Relaxed structures: P42/mnm NiF2(100) on F-43m ScPdSb(110)

2 cells of NiF2(100) on 1 of ScPdSb(110), with [010] along [1-10]; the film is strained by +3.5% and −3.1% in the plane and +0.5% along its normal. The learned potential PET-MAD placed the film on the substrate, for up to three pairs of terminations. DFT then relaxed up to 6 Å on each side of the interface, with the rest of the substrate held and the rest of the film rigid, and the same atoms of each slab alone.

The interface (32 F, 16 Ni, 10 Pd, 10 Sb and 10 Sc atoms), relaxed in r2SCAN+rVV10:
78
Lattice="4.4745 0 0 0 6.3279 0 0 0 53.76" pbc="T T F"
Sb 2.245 6.231 6.607
Pd 0.005 1.503 6.873
Sc 2.242 3.106 6.893
Sb 0.001 3.171 8.994
Pd 2.237 4.744 9.029
Sc 0.003 6.318 8.967
Sb 2.237 0 11.234
Pd 0 1.582 11.234
Sc 2.237 3.164 11.234
Sc 0 0 13.472
Sb 0 3.164 13.472
Pd 2.237 4.746 13.472
Sb 2.237 0 15.709
Pd 0 1.582 15.709
Sc 2.237 3.164 15.709
Sc 0 0 17.946
Sb 0 3.164 17.946
Pd 2.237 4.746 17.946
Sb 2.237 0 20.183
Pd 0 1.582 20.183
Sc 2.237 3.164 20.183
Sb 0.004 3.162 22.439
Pd 2.24 4.754 22.435
Sc 0.001 6.325 22.439
Sb 2.229 0.013 24.691
Pd 4.474 1.561 24.667
Sc 2.245 3.153 24.714
Pd 2.224 4.688 26.757
Sc 4.388 6.305 26.91
Sb 0.043 3.095 27.031
F 3.363 0.209 28.696
F 2.817 3.651 29.371
Ni 3.936 2.062 29.729
Ni 3.97 5.082 29.985
F 0.496 0.411 30.58
F 0.431 3.526 30.76
F 2.708 1.925 31.366
F 2.686 5.204 31.446
Ni 1.708 0.42 32.213
Ni 1.764 3.547 32.203
F 0.813 1.992 33.079
F 0.796 5.142 33.063
F 3.03 0.408 33.69
F 3.053 3.565 33.673
Ni 3.956 1.986 34.538
Ni 3.956 5.15 34.538
F 0.359 0.405 35.447
F 0.359 3.568 35.447
F 2.595 1.993 35.949
F 2.595 5.157 35.949
Ni 1.718 0.409 36.858
Ni 1.718 3.573 36.858
F 0.84 1.989 37.768
F 0.84 5.153 37.768
F 3.077 0.402 38.271
F 3.077 3.566 38.271
Ni 3.956 1.986 39.18
Ni 3.956 5.15 39.18
F 0.359 0.405 40.089
F 0.359 3.568 40.089
F 2.595 1.993 40.591
F 2.595 5.157 40.591
Ni 1.718 0.409 41.501
Ni 1.718 3.573 41.501
F 0.828 1.989 42.38
F 0.828 5.153 42.38
F 3.056 0.411 42.923
F 3.056 3.575 42.923
Ni 3.958 1.992 43.8
Ni 3.958 5.156 43.8
F 0.41 0.41 44.662
F 0.41 3.574 44.662
F 2.706 1.991 45.296
F 2.706 5.155 45.296
Ni 1.65 0.408 46.145
Ni 1.65 3.572 46.145
F 1.049 1.988 47.081
F 1.049 5.152 47.081

The strained slab of P42/mnm NiF2(100) alone (32 F and 16 Ni atoms), relaxed in r2SCAN+rVV10:
48
Lattice="4.4745 0 0 0 6.3279 0 0 0 32" pbc="T T F"
F 3.236 0.408 6.96
F 3.236 3.573 6.96
Ni 3.929 1.991 7.865
Ni 3.929 5.155 7.867
F 0.443 0.409 8.712
F 0.444 3.572 8.712
F 2.653 1.989 9.343
F 2.652 5.153 9.344
Ni 1.727 0.407 10.197
Ni 1.727 3.571 10.197
F 0.82 1.989 11.074
F 0.82 5.153 11.073
F 3.059 0.408 11.642
F 3.059 3.572 11.642
Ni 3.953 1.99 12.518
Ni 3.953 5.154 12.518
F 0.356 0.408 13.427
F 0.356 3.572 13.427
F 2.592 1.997 13.929
F 2.592 5.161 13.929
Ni 1.716 0.412 14.838
Ni 1.716 3.576 14.838
F 0.838 1.993 15.748
F 0.838 5.157 15.748
F 3.074 0.406 16.251
F 3.074 3.57 16.251
Ni 3.953 1.99 17.16
Ni 3.953 5.154 17.16
F 0.356 0.408 18.069
F 0.356 3.572 18.069
F 2.592 1.997 18.571
F 2.592 5.161 18.571
Ni 1.716 0.412 19.48
Ni 1.716 3.576 19.48
F 0.825 1.993 20.36
F 0.825 5.157 20.36
F 3.053 0.414 20.903
F 3.053 3.578 20.903
Ni 3.955 1.996 21.78
Ni 3.955 5.16 21.78
F 0.407 0.414 22.642
F 0.407 3.578 22.642
F 2.704 1.995 23.276
F 2.704 5.159 23.276
Ni 1.648 0.412 24.125
Ni 1.648 3.576 24.125
F 1.046 1.992 25.061
F 1.046 5.156 25.061
